Relaxed structures from a DFT study of these cases:
- tetrakis(dimethylamido)hafnium adsorbed on a full inhibitor layer of CF3COOH (bound by CF3COOH + OH* → C2O2F3* + H2O; 3.4 per nm²) on amorphous SiO2 with 4.1 OH per nm²
- the reaction [C2F3O2]* + Hf(NMe2)4 → NMe2* + [C2F3O2]Hf(NMe2)3 (Hf(NMe2)4 = tetrakis(dimethylamido)hafnium) at a full inhibitor layer of CF3COOH (bound by CF3COOH + OH* → C2O2F3* + H2O; 3.4 per nm²) on amorphous SiO2 with 4.1 OH per nm²
- the reaction O-H* + Hf(NMe2)4 → O-Hf(NMe2)3* + HNMe2 (Hf(NMe2)4 = tetrakis(dimethylamido)hafnium) at a full inhibitor layer of CF3COOH (bound by CF3COOH + OH* → C2O2F3* + H2O; 3.4 per nm²) on amorphous SiO2 with 4.1 OH per nm²
- tetrakis(dimethylamido)hafnium adsorbed on a full inhibitor layer of CF3COOH (bound by CF3COOH + OH* → C2O2F3* + H2O; 3.4 per nm²), less one molecule per cell, on amorphous SiO2 with 4.1 OH per nm²
- the reaction [C2F3O2]* + Hf(NMe2)4 → NMe2* + [C2F3O2]Hf(NMe2)3 (Hf(NMe2)4 = tetrakis(dimethylamido)hafnium) at a full inhibitor layer of CF3COOH (bound by CF3COOH + OH* → C2O2F3* + H2O; 3.4 per nm²), less one molecule per cell, on amorphous SiO2 with 4.1 OH per nm²
- the reaction O-H* + Hf(NMe2)4 → O-Hf(NMe2)3* + HNMe2 (Hf(NMe2)4 = tetrakis(dimethylamido)hafnium) at a full inhibitor layer of CF3COOH (bound by CF3COOH + OH* → C2O2F3* + H2O; 3.4 per nm²), less one molecule per cell, on amorphous SiO2 with 4.1 OH per nm²

They can include metastable forms and reference structures, such as a clean host or a free molecule. Learned potentials proposed many of the starting structures, and made any amorphous part.

A slab (C10F15H7O65Si29), relaxed in r2SCAN+rVV10 with the first 34 atoms held:
126
Lattice="12.0481 0 0 -0.1842 12.0409 0 0 0 27.5" pbc="T T F"
H 6.495 8.504 6
H 1.397 2.37 6.221
H 5.891 4.253 6.189
H 11.44 11.547 6.235
O 0.269 11.591 6.618
O 0.771 2.226 6.933
O 8.161 3.645 7.092
H 10.633 4.226 7.212
Si 6.606 3.958 7.436
Si 6.571 8.685 7.449
Si 0.771 0.764 7.654
O 7.192 10.182 7.743
H 2.94 4.14 7.884
Si 9.444 3.98 8.027
O 5.941 2.668 8.148
O 7.549 7.546 8.092
O 5.076 8.57 8.086
O 2.237 0.405 8.21
O 6.488 5.182 8.481
O 9.145 0.083 8.704
O 11.695 0.874 8.784
O 9.067 5.368 8.81
O 3.884 10.753 8.875
O 9.703 2.679 8.951
Si 7.654 6.183 8.968
Si 7.948 10.878 9
Si 3.326 0.06 9.347
Si 10.2 1.178 9.301
Si 4.285 9.267 9.312
O 8.806 9.659 9.647
O 2.968 8.441 9.835
O 6.863 11.426 10.101
O 5.329 9.28 10.562
O 2.308 11.819 10.685
Si 3.007 4.294 9.327
O 3.007 5.89 9.455
O 4.469 1.164 9.657
Si 5.35 2.517 9.654
O 4.378 3.75 9.987
O 1.803 3.579 10.143
O 7.313 6.45 10.519
Si 2.85 7.02 10.566
O 6.53 2.624 10.768
O 10.326 1.102 10.906
Si 9.19 9.483 11.224
O 1.398 6.791 11.257
O 11.725 3.284 11.528
O 10.666 10.015 11.53
O 4.13 7.027 11.573
O 9.023 3.186 11.746
Si 1.296 3.304 11.661
O 9.011 7.966 11.733
Si 7.097 11.492 11.711
Si 10.443 2.386 11.898
Si 4.974 8.386 11.92
Si 7.587 2.458 11.971
Si 7.679 7.074 11.953
Si 1.993 0.273 12.139
O 7.916 0.88 12.088
O 8.157 10.361 12.094
O 1.941 1.911 12.218
O 0.308 11.798 12.338
O 6.409 7.925 12.517
O 1.69 4.576 12.619
Si 1.162 6.118 12.716
O 5.849 11.31 12.732
Si 11.398 10.619 12.84
O 4.009 9.234 12.893
O 8.032 5.91 13.011
O 2.745 11.577 13.237
O 11.684 6.126 13.3
O 10.717 1.868 13.397
O 0.169 9.36 13.433
O 7.034 2.858 13.451
O 1.904 7.183 13.703
O 10.319 11.312 13.865
Si 3.343 10.254 13.969
Si 10.225 0.757 14.438
Si 1.122 8.458 14.386
Si 5.856 11.399 14.368
Si 8.587 5.587 14.479
F 4.662 5.682 14.497
O 9.188 4.096 14.55
O 8.704 1.117 14.849
Si 7.322 1.957 14.775
O 6.133 0.88 14.852
Si 11.316 6.438 14.867
O 2.282 9.448 14.891
O 7.193 10.553 14.87
O 4.522 10.746 14.947
O 9.726 6.621 14.971
F 9.321 9.174 15.31
H 9.524 3.818 15.425
O 0.092 7.723 15.423
O 0.709 11.904 15.44
F 2.444 4.68 15.525
O 7.283 5.665 15.505
C 6.427 6.683 15.618
O 6.689 7.846 15.571
F 1.261 2.886 15.748
O 11.772 5.095 15.704
C 4.989 6.148 15.719
O 11.03 0.98 15.874
F 4.136 7.106 16.052
C 0.17 0.471 16.177
O 7.102 2.827 16.166
C 7.465 10.422 16.171
C 1.678 3.992 16.392
C 8.818 9.721 16.411
F 4.897 5.15 16.598
C 0.501 4.908 16.787
F 9.693 10.66 16.838
C 7.908 3.203 17.14
O 9.105 3.321 17.086
O 6.813 10.846 17.077
F 2.408 3.638 17.429
F 8.721 8.797 17.358
C 0.516 0.716 17.665
F 1.827 0.645 17.849
O 0.356 5.387 17.861
F 0.082 1.911 18.084
F 5.902 3.095 18.444
C 7.144 3.562 18.438
F 11.785 11.814 18.406
F 7.103 4.9 18.545
F 7.8 3.074 19.486

A slab (C10F15H7O65Si29), relaxed in r2SCAN+rVV10 with the first 34 atoms held:
126
Lattice="12.0481 0 0 -0.1842 12.0409 0 0 0 27.5" pbc="T T F"
H 6.495 8.504 6
H 1.397 2.37 6.221
H 5.891 4.253 6.189
H 11.44 11.547 6.235
O 0.269 11.591 6.618
O 0.771 2.226 6.933
O 8.161 3.645 7.092
H 10.633 4.226 7.212
Si 6.606 3.958 7.436
Si 6.571 8.685 7.449
Si 0.771 0.764 7.654
O 7.192 10.182 7.743
H 2.94 4.14 7.884
Si 9.444 3.98 8.027
O 5.941 2.668 8.148
O 7.549 7.546 8.092
O 5.076 8.57 8.086
O 2.237 0.405 8.21
O 6.488 5.182 8.481
O 9.145 0.083 8.704
O 11.695 0.874 8.784
O 9.067 5.368 8.81
O 3.884 10.753 8.875
O 9.703 2.679 8.951
Si 7.654 6.183 8.968
Si 7.948 10.878 9
Si 3.326 0.06 9.347
Si 10.2 1.178 9.301
Si 4.285 9.267 9.312
O 8.806 9.659 9.647
O 2.968 8.441 9.835
O 6.863 11.426 10.101
O 5.329 9.28 10.562
O 2.308 11.819 10.685
Si 3.008 4.3 9.326
O 3.009 5.895 9.457
O 4.471 1.164 9.658
Si 5.351 2.519 9.655
O 4.377 3.751 9.986
O 1.8 3.586 10.137
O 7.32 6.451 10.519
Si 2.843 7.021 10.574
O 6.535 2.63 10.768
O 10.338 1.114 10.909
Si 9.195 9.484 11.218
O 1.401 6.768 11.281
O 10.673 10.025 11.494
O 11.743 3.296 11.556
O 4.129 7.031 11.577
O 9.035 3.193 11.747
Si 1.318 3.315 11.664
O 9.02 7.97 11.734
Si 7.106 11.495 11.711
Si 10.456 2.396 11.906
Si 4.977 8.388 11.922
Si 7.597 2.466 11.969
Si 7.687 7.076 11.953
Si 2.005 0.288 12.138
O 7.921 0.886 12.088
O 8.171 10.368 12.094
O 1.965 1.921 12.205
O 0.317 11.812 12.322
O 6.416 7.928 12.511
O 1.747 4.573 12.621
O 5.868 11.303 12.742
Si 1.213 6.109 12.765
Si 11.397 10.636 12.801
O 4.022 9.235 12.906
O 8.046 5.914 13.01
O 2.774 11.588 13.214
O 10.712 1.882 13.412
O 11.751 6.046 13.401
O 0.159 9.385 13.416
O 7.054 2.869 13.453
O 1.924 7.259 13.675
O 10.326 11.321 13.836
Si 3.356 10.274 13.962
Si 10.223 0.756 14.437
F 4.59 5.657 14.426
Si 1.124 8.5 14.371
Si 5.868 11.4 14.377
Si 8.581 5.611 14.49
O 9.199 4.127 14.597
O 6.143 0.885 14.847
Si 7.326 1.967 14.778
O 8.711 1.131 14.869
Si 11.315 6.474 14.915
O 2.257 9.518 14.887
O 7.199 10.557 14.908
O 9.72 6.66 14.964
O 4.529 10.756 14.951
O 1.086 0.541 15.181
O 0.094 7.776 15.415
F 9.34 9.226 15.439
H 9.489 3.86 15.494
O 1.774 5.058 15.545
O 7.25 5.671 15.487
O 6.591 7.831 15.515
C 6.357 6.662 15.569
C 4.918 6.103 15.653
O 11.017 0.827 15.894
C 0.251 0.508 16.04
O 11.629 5.255 16.023
F 4.067 7.058 16.003
O 7.073 2.839 16.162
C 0.825 4.828 16.237
C 7.412 10.418 16.221
F 4.82 5.089 16.511
C 8.744 9.702 16.528
O 9.032 3.388 17.142
F 9.573 10.602 17.09
O 6.722 10.843 17.098
C 7.836 3.244 17.156
F 0.052 2.948 17.442
F 8.567 8.712 17.398
F 0.461 10.677 17.365
C 0.906 3.983 17.523
C 0.399 12.019 17.453
F 2.131 3.512 17.695
F 1.77 0.429 17.846
F 11.72 0.297 18.364
F 5.794 3.107 18.405
C 7.023 3.607 18.424
F 6.943 4.946 18.502
F 0.567 4.723 18.581
F 7.658 3.16 19.503

A slab (C18F15H31HfN4O65Si29), relaxed in r2SCAN+rVV10 with the first 34 atoms held:
163
Lattice="12.0481 0 0 -0.1842 12.0409 0 0 0 32.5" pbc="T T F"
H 6.495 8.504 6
H 1.397 2.37 6.221
H 5.891 4.253 6.189
H 11.44 11.547 6.236
O 0.269 11.591 6.618
O 0.771 2.226 6.933
O 8.161 3.645 7.092
H 10.633 4.226 7.212
Si 6.606 3.958 7.436
Si 6.571 8.685 7.449
Si 0.771 0.764 7.654
O 7.192 10.182 7.744
H 2.94 4.14 7.884
Si 9.444 3.98 8.027
O 5.941 2.668 8.148
O 7.549 7.546 8.092
O 5.076 8.57 8.086
O 2.237 0.405 8.21
O 6.488 5.182 8.481
O 9.145 0.083 8.704
O 11.695 0.874 8.784
O 9.067 5.368 8.81
O 3.884 10.753 8.875
O 9.703 2.679 8.951
Si 7.654 6.183 8.968
Si 7.948 10.878 9.001
Si 3.326 0.06 9.347
Si 10.2 1.178 9.301
Si 4.285 9.267 9.312
O 8.806 9.659 9.647
O 2.968 8.441 9.835
O 6.863 11.426 10.101
O 5.329 9.28 10.562
O 2.308 11.819 10.685
Si 3.019 4.359 9.302
O 3.145 5.951 9.414
Si 5.321 2.527 9.642
O 4.471 1.158 9.655
O 1.761 3.674 10.041
O 4.348 3.745 9.989
O 7.354 6.474 10.533
Si 2.932 7.003 10.607
O 6.492 2.654 10.76
O 10.294 1.104 10.918
Si 9.225 9.554 11.218
O 11.655 3.322 11.308
O 1.644 6.505 11.418
Si 1.224 3.343 11.531
O 10.678 10.144 11.548
O 8.984 3.274 11.642
O 4.228 7.072 11.605
O 9.077 8.034 11.707
Si 7.12 11.554 11.708
Si 10.399 2.474 11.788
Si 7.564 2.542 11.942
Si 7.741 7.152 11.94
Si 5.024 8.444 11.945
O 1.846 1.924 12.044
Si 2.001 0.323 12.112
O 7.897 0.964 12.096
O 8.185 10.427 12.091
O 6.49 8.026 12.523
O 0.375 11.787 12.513
O 1.584 4.42 12.629
O 5.896 11.369 12.758
O 4.07 9.323 12.91
Si 11.267 10.765 12.926
Si 1.49 6.058 13.043
O 8.166 6.056 13.045
O 2.875 11.766 13.185
O 10.646 2.161 13.367
O 7.09 3.04 13.419
O 1.602 7.705 13.403
O 11.781 9.532 13.805
O 10.154 11.605 13.78
Si 3.384 10.401 13.911
O 0.131 5.787 14.018
F 5.488 5.933 14.137
F 4.103 3.393 14.161
H 10.074 3.973 14.204
O 2.815 5.721 14.186
Si 10.186 1.024 14.417
Si 0.999 8.753 14.42
Si 5.864 11.556 14.379
Si 8.859 5.87 14.477
O 9.37 4.362 14.739
O 6.115 1.063 14.792
Si 7.285 2.167 14.77
O 10.01 6.96 14.8
O 2.195 9.765 14.794
O 8.691 1.374 14.894
F 2.171 2.737 14.902
O 4.537 10.874 14.941
O 7.2 10.782 15.02
C 3.219 3.546 15.143
C 2.703 5.01 15.231
C 5.422 6.544 15.322
Si 11.519 6.549 15.275
F 4.565 7.551 15.255
O 7.688 6.034 15.624
O 11.167 1.234 15.745
O 0.388 7.872 15.691
C 6.81 7.024 15.753
H 0.244 3.898 15.929
F 9.372 9.638 15.948
O 0.135 11.362 15.903
O 7.01 3.121 16.096
F 4.979 5.638 16.218
O 7.02 8.12 16.171
C 12.003 0.376 16.326
F 3.778 3.155 16.288
O 2.211 5.376 16.299
C 7.324 10.836 16.347
H 10.728 3.704 16.731
C 11.69 4.213 16.777
N 11.494 5.679 16.777
C 8.682 10.326 16.851
O 6.529 11.298 17.113
H 4.322 9.285 17.151
F 9.415 11.418 17.187
C 7.653 3.082 17.267
F 1.427 1.85 17.424
H 9.489 5.385 17.407
H 2.588 9.532 17.395
O 8.713 2.584 17.497
H 10.98 8.893 17.516
H 10.073 7.043 17.609
C 0.484 0.925 17.67
H 0.15 3.929 17.697
C 10.355 5.994 17.672
C 3.486 9.092 17.834
Hf 1.485 6.804 17.883
F 8.525 9.599 17.949
N 3.309 7.669 18.082
F 7.029 5.156 18.238
F 5.554 3.565 18.312
H 5.395 7.38 18.27
F 11.565 1.484 18.398
C 6.86 3.826 18.37
H 2.976 4.217 18.408
F 0.862 11.992 18.379
C 11.297 9.028 18.547
H 10.633 5.768 18.704
H 11.472 10.101 18.694
C 4.455 7.128 18.779
N 0.439 8.265 18.821
H 3.702 9.629 18.769
H 4.398 6.042 18.859
H 10.468 8.747 19.212
C 2.424 4.285 19.345
N 1.506 5.412 19.343
H 1.886 3.338 19.483
F 7.313 3.473 19.567
H 4.527 7.538 19.799
C 1.019 8.695 20.089
H 1.3 9.756 20.051
H 3.154 4.368 20.164
H 1.912 8.117 20.337
H 0.127 4.481 20.639
C 0.711 5.409 20.557
H 0.019 6.251 20.573
H 0.303 8.572 20.914
H 1.346 5.471 21.453

A slab (C10F12H13NO63Si29), relaxed in r2SCAN+rVV10 with the first 34 atoms held:
128
Lattice="12.0481 0 0 -0.1842 12.0409 0 0 0 32.5" pbc="T T F"
H 6.495 8.504 6
H 1.397 2.37 6.221
H 5.891 4.253 6.189
H 11.44 11.547 6.236
O 0.269 11.591 6.618
O 0.771 2.226 6.933
O 8.161 3.645 7.092
H 10.633 4.226 7.212
Si 6.606 3.958 7.436
Si 6.571 8.685 7.449
Si 0.771 0.764 7.654
O 7.192 10.182 7.744
H 2.94 4.14 7.884
Si 9.444 3.98 8.027
O 5.941 2.668 8.148
O 7.549 7.546 8.092
O 5.076 8.57 8.086
O 2.237 0.405 8.21
O 6.488 5.182 8.481
O 9.145 0.083 8.704
O 11.695 0.874 8.784
O 9.067 5.368 8.81
O 3.884 10.753 8.875
O 9.703 2.679 8.951
Si 7.654 6.183 8.968
Si 7.948 10.878 9.001
Si 3.326 0.06 9.347
Si 10.2 1.178 9.301
Si 4.285 9.267 9.312
O 8.806 9.659 9.647
O 2.968 8.441 9.835
O 6.863 11.426 10.101
O 5.329 9.28 10.562
O 2.308 11.819 10.685
Si 3.006 4.292 9.326
O 2.979 5.886 9.472
O 4.469 1.167 9.659
Si 5.353 2.521 9.658
O 4.38 3.756 9.985
O 1.805 3.553 10.128
O 7.3 6.458 10.511
Si 2.837 7.025 10.577
O 6.529 2.637 10.781
O 10.336 1.107 10.907
Si 9.183 9.481 11.225
O 1.39 6.8 11.287
O 11.741 3.289 11.546
O 10.658 10.015 11.525
O 4.124 7.03 11.576
O 9.037 3.192 11.742
Si 1.315 3.297 11.652
O 9.003 7.964 11.733
Si 7.097 11.497 11.712
Si 10.453 2.39 11.9
Si 7.672 7.067 11.949
Si 4.973 8.387 11.922
Si 7.598 2.469 11.979
Si 1.994 0.27 12.138
O 7.917 0.887 12.082
O 8.157 10.365 12.097
O 1.951 1.908 12.224
O 0.304 11.8 12.314
O 6.406 7.922 12.52
O 1.746 4.57 12.597
Si 1.183 6.101 12.743
O 5.852 11.313 12.735
Si 11.405 10.617 12.826
O 4.014 9.228 12.908
O 8.015 5.88 12.979
O 2.747 11.566 13.222
O 10.717 1.878 13.406
O 11.734 6.015 13.384
O 0.188 9.359 13.403
O 7.087 2.875 13.472
O 1.912 7.179 13.725
O 10.355 11.31 13.881
Si 3.339 10.254 13.972
Si 10.236 0.757 14.445
Si 1.111 8.455 14.385
Si 5.85 11.415 14.371
Si 8.557 5.608 14.468
F 4.549 5.689 14.45
O 9.171 4.132 14.68
O 6.144 0.898 14.841
O 8.711 1.081 14.847
Si 7.352 1.965 14.797
H 0.919 3.983 14.866
Si 11.285 6.411 14.92
O 9.685 6.689 14.893
O 2.263 9.461 14.894
O 7.174 10.557 14.897
O 4.511 10.768 14.947
H 10.017 4.164 15.198
O 1.041 0.19 15.283
O 7.201 5.687 15.428
O 0.061 7.745 15.408
F 9.312 9.212 15.418
C 6.344 6.691 15.581
O 6.601 7.857 15.612
C 4.897 6.157 15.664
O 11.058 0.969 15.879
C 0.73 4.315 15.887
N 11.523 5.068 15.964
F 4.054 7.128 15.998
C 0.259 0.593 16.099
O 7.111 2.839 16.177
H 1.593 4.898 16.236
C 7.419 10.454 16.204
H 0.648 3.435 16.526
F 4.779 5.161 16.543
C 8.769 9.765 16.493
F 9.621 10.711 16.944
O 6.747 10.893 17.089
C 7.921 3.043 17.212
O 9.092 2.817 17.272
C 11.149 5.325 17.369
H 10.211 5.881 17.416
F 8.644 8.844 17.445
C 0.622 0.678 17.599
F 1.936 0.796 17.746
H 11.006 4.374 17.883
H 11.92 5.903 17.891
F 0.029 1.715 18.2
F 0.035 11.595 18.203
F 7.216 5.028 18.273
F 5.884 3.321 18.449
C 7.162 3.686 18.399
F 7.751 3.356 19.543

A slab (C16F12H32HfN4O64Si29), relaxed in r2SCAN+rVV10 with the first 34 atoms held:
158
Lattice="12.0481 0 0 -0.1842 12.0409 0 0 0 30" pbc="T T F"
H 6.495 8.504 6
H 1.397 2.37 6.221
H 5.891 4.253 6.189
H 11.44 11.547 6.236
O 0.269 11.591 6.618
O 0.771 2.226 6.933
O 8.161 3.645 7.092
H 10.633 4.226 7.212
Si 6.606 3.958 7.436
Si 6.571 8.685 7.449
Si 0.771 0.764 7.654
O 7.192 10.182 7.744
H 2.94 4.14 7.884
Si 9.444 3.98 8.027
O 5.941 2.668 8.148
O 7.549 7.546 8.092
O 5.076 8.57 8.086
O 2.237 0.405 8.21
O 6.488 5.182 8.481
O 9.145 0.083 8.704
O 11.695 0.874 8.784
O 9.067 5.368 8.81
O 3.884 10.753 8.875
O 9.703 2.679 8.951
Si 7.654 6.183 8.968
Si 7.948 10.878 9.001
Si 3.326 0.06 9.346
Si 10.2 1.178 9.301
Si 4.285 9.267 9.312
O 8.806 9.659 9.647
O 2.968 8.441 9.835
O 6.863 11.426 10.101
O 5.329 9.28 10.562
O 2.308 11.819 10.685
Si 3.006 4.295 9.332
O 2.992 5.891 9.468
O 4.469 1.166 9.657
Si 5.357 2.517 9.659
O 4.378 3.749 9.987
O 1.801 3.589 10.158
O 7.319 6.45 10.521
Si 2.849 7.024 10.578
O 6.544 2.636 10.767
O 10.34 1.101 10.905
Si 9.185 9.487 11.221
O 1.411 6.794 11.304
O 10.67 10.013 11.494
O 11.74 3.276 11.579
O 4.134 7.028 11.579
Si 1.312 3.304 11.68
O 9.014 7.97 11.742
Si 7.084 11.494 11.715
O 9.048 3.174 11.782
Si 10.46 2.36 11.927
Si 4.976 8.393 11.918
Si 7.598 2.456 11.98
Si 7.682 7.076 11.956
Si 2.003 0.279 12.139
O 7.928 0.879 12.071
O 8.148 10.358 12.09
O 1.97 1.916 12.226
O 0.305 11.825 12.318
O 6.409 7.926 12.515
O 1.72 4.568 12.65
O 5.826 11.343 12.718
Si 1.195 6.109 12.762
Si 11.422 10.614 12.792
O 4.007 9.237 12.886
O 8.033 5.912 13.018
O 2.75 11.589 13.24
O 0.265 9.369 13.315
O 10.751 1.8 13.413
O 11.723 6.082 13.376
O 7.038 2.862 13.454
O 1.923 7.173 13.76
O 10.325 11.233 13.845
Si 3.375 10.277 13.967
Si 10.194 0.677 14.419
Si 1.153 8.502 14.355
Si 5.923 11.382 14.38
Si 8.574 5.62 14.496
O 9.171 4.137 14.624
O 8.703 1.126 14.792
Si 7.314 1.947 14.776
O 6.122 0.881 14.857
Si 11.317 6.528 14.891
O 2.306 9.475 14.892
O 4.559 10.74 14.94
O 7.246 10.657 14.907
O 9.723 6.669 14.977
H 7.23 9.698 15.042
O 7.097 7.994 15.338
O 0.04 7.867 15.37
O 0.686 11.836 15.385
H 9.629 3.956 15.476
O 7.26 5.773 15.531
C 6.677 6.937 15.726
O 10.97 0.812 15.894
O 11.908 5.365 15.924
O 7.188 2.911 16.123
C 0.107 0.29 16.167
F 4.717 5.687 16.244
F 4.562 7.845 16.224
H 9.317 9.35 16.292
C 5.359 6.821 16.525
O 10.521 3.901 16.928
C 11.525 4.565 16.894
H 6.126 10.074 17.206
C 9.565 9.738 17.292
H 10.666 9.818 17.341
C 7.38 2.441 17.362
H 9.225 7.02 17.378
H 9.146 10.749 17.359
F 1.717 4.196 17.547
C 0.478 0.423 17.661
O 7.713 1.336 17.667
H 5.358 11.604 17.657
F 1.405 1.39 17.777
F 5.627 6.855 17.834
C 0.523 4.548 18.034
H 4.544 10.07 18.003
C 5.528 10.563 17.975
F 0.824 11.324 18.102
F 7.872 4.625 18.168
F 5.815 3.942 18.303
C 9.558 7.548 18.285
H 10.662 7.538 18.278
N 9.041 8.894 18.347
F 11.486 0.743 18.423
C 7.094 3.555 18.394
F 0.626 5.778 18.553
F 0.168 3.704 18.988
H 9.218 6.969 19.146
N 6.202 10.493 19.245
F 7.321 3.124 19.627
Hf 7.982 9.761 19.868
H 5.458 0.136 20.148
C 5.441 11.102 20.317
H 4.456 10.626 20.443
H 9.664 1.235 20.513
H 5.674 7.886 20.486
H 7.98 0.747 20.71
N 9.159 11.195 20.716
H 11.243 11.57 20.675
H 10.79 9.866 20.775
C 9 0.524 21.028
H 6.526 6.436 21.045
C 10.515 10.872 21.112
C 6.376 7.511 21.234
N 7.627 8.241 21.174
H 5.968 11.005 21.278
H 8.816 6.718 22.038
H 9.076 0.73 22.107
H 5.899 7.603 22.222
C 8.557 7.779 22.181
H 9.486 8.354 22.151
H 10.646 10.904 22.205
H 8.142 7.877 23.195

A slab (C16F12H32HfN4O64Si29), relaxed in r2SCAN+rVV10 with the first 34 atoms held:
158
Lattice="12.0481 0 0 -0.1842 12.0409 0 0 0 30" pbc="T T F"
H 6.495 8.504 6
H 1.397 2.37 6.221
H 5.891 4.253 6.189
H 11.44 11.547 6.236
O 0.269 11.591 6.618
O 0.771 2.226 6.933
O 8.161 3.645 7.092
H 10.633 4.226 7.212
Si 6.606 3.958 7.436
Si 6.571 8.685 7.449
Si 0.771 0.764 7.654
O 7.192 10.182 7.744
H 2.94 4.14 7.884
Si 9.444 3.98 8.027
O 5.941 2.668 8.148
O 7.549 7.546 8.092
O 5.076 8.57 8.086
O 2.237 0.405 8.21
O 6.488 5.182 8.481
O 9.145 0.083 8.704
O 11.695 0.874 8.784
O 9.067 5.368 8.81
O 3.884 10.753 8.875
O 9.703 2.679 8.951
Si 7.654 6.183 8.968
Si 7.948 10.878 9.001
Si 3.326 0.06 9.346
Si 10.2 1.178 9.301
Si 4.285 9.267 9.312
O 8.806 9.659 9.647
O 2.968 8.441 9.835
O 6.863 11.426 10.101
O 5.329 9.28 10.562
O 2.308 11.819 10.685
Si 3.003 4.297 9.33
O 2.998 5.893 9.462
O 4.472 1.164 9.658
Si 5.353 2.518 9.657
O 4.374 3.748 9.987
O 1.794 3.587 10.148
O 7.324 6.449 10.522
Si 2.845 7.021 10.578
O 6.543 2.635 10.766
O 10.341 1.104 10.908
Si 9.204 9.491 11.214
O 1.41 6.776 11.3
O 10.687 10.024 11.481
O 11.745 3.277 11.591
O 4.139 7.028 11.571
Si 1.32 3.312 11.677
O 9.028 7.976 11.729
Si 7.095 11.485 11.714
O 9.045 3.174 11.773
Si 10.462 2.366 11.93
Si 7.692 7.089 11.947
Si 4.976 8.391 11.918
Si 7.598 2.457 11.972
Si 2.018 0.288 12.144
O 7.914 0.877 12.088
O 8.181 10.371 12.09
O 1.978 1.92 12.215
O 0.33 11.81 12.346
O 6.42 7.94 12.505
O 1.747 4.574 12.632
O 5.855 11.285 12.729
Si 1.226 6.112 12.781
Si 11.415 10.617 12.795
O 4.007 9.229 12.894
O 8.053 5.943 13.024
O 2.792 11.603 13.224
O 10.723 1.816 13.426
O 11.765 6.067 13.425
O 0.193 9.361 13.38
O 7.051 2.864 13.454
O 1.951 7.248 13.699
O 10.334 11.257 13.851
Si 3.38 10.283 13.96
Si 10.201 0.692 14.445
F 4.68 5.624 14.391
Si 1.155 8.508 14.366
Si 5.938 11.329 14.385
Si 8.622 5.668 14.494
O 9.257 4.197 14.594
O 6.144 0.838 14.832
Si 7.307 1.929 14.759
O 8.708 1.135 14.855
Si 11.329 6.523 14.93
O 2.27 9.539 14.886
O 4.564 10.716 14.95
O 9.735 6.759 14.957
O 7.236 10.586 14.967
H 7.181 9.635 15.133
O 1.071 0.561 15.288
O 0.121 7.816 15.427
O 6.621 7.882 15.387
H 9.493 3.871 15.486
O 7.304 5.737 15.517
C 6.4 6.714 15.517
O 1.757 5.042 15.576
C 4.968 6.144 15.598
O 10.963 0.73 15.926
F 4.095 7.101 15.87
C 0.202 0.465 16.107
O 7.057 2.83 16.135
O 11.617 5.314 16.056
C 0.8 4.847 16.268
F 4.871 5.176 16.508
C 7.838 3.208 17.12
O 9.036 3.336 17.097
H 8.861 10.347 17.183
H 8.482 7.897 17.262
H 5.592 11.156 17.326
F -0.006 2.969 17.462
H 2.671 8.2 17.52
F 0.231 10.61 17.451
C 0.299 11.954 17.524
H 4.508 0.312 17.614
C 0.854 3.998 17.555
F 2.073 3.514 17.745
H 6.215 0.741 17.845
F 1.705 0.252 17.924
H 3.108 9.857 17.952
C 5.289 11.981 17.988
C 8.579 10.366 18.249
F 5.769 3.267 18.348
C 8.163 8.011 18.31
C 3.015 8.842 18.344
F 11.648 0.325 18.43
C 7.063 3.551 18.417
H 3.91 6.318 18.543
H 7.412 7.241 18.514
H 8.165 11.355 18.464
F 0.508 4.739 18.611
N 7.626 9.326 18.574
F 7.199 4.861 18.663
H 9.507 10.261 18.832
H 9.04 7.79 18.94
N 4.274 8.38 18.895
H 2.214 8.845 19.101
F 7.604 2.875 19.434
C 4.17 7.011 19.357
N 5.223 11.527 19.36
Hf 5.816 9.602 19.493
H 5.115 6.67 19.793
H 3.978 0.901 19.995
H 3.393 6.899 20.131
C 4.961 0.5 20.284
H 5.656 1.348 20.334
H 4.875 0.08 21.287
N 6.117 9.129 21.439
H 8.209 9.047 21.466
H 4.036 9.091 21.745
C 7.362 8.902 22.139
C 4.967 8.937 22.301
H 7.419 7.88 22.545
H 4.938 7.92 22.72
H 7.481 9.592 22.988
H 4.97 9.64 23.147
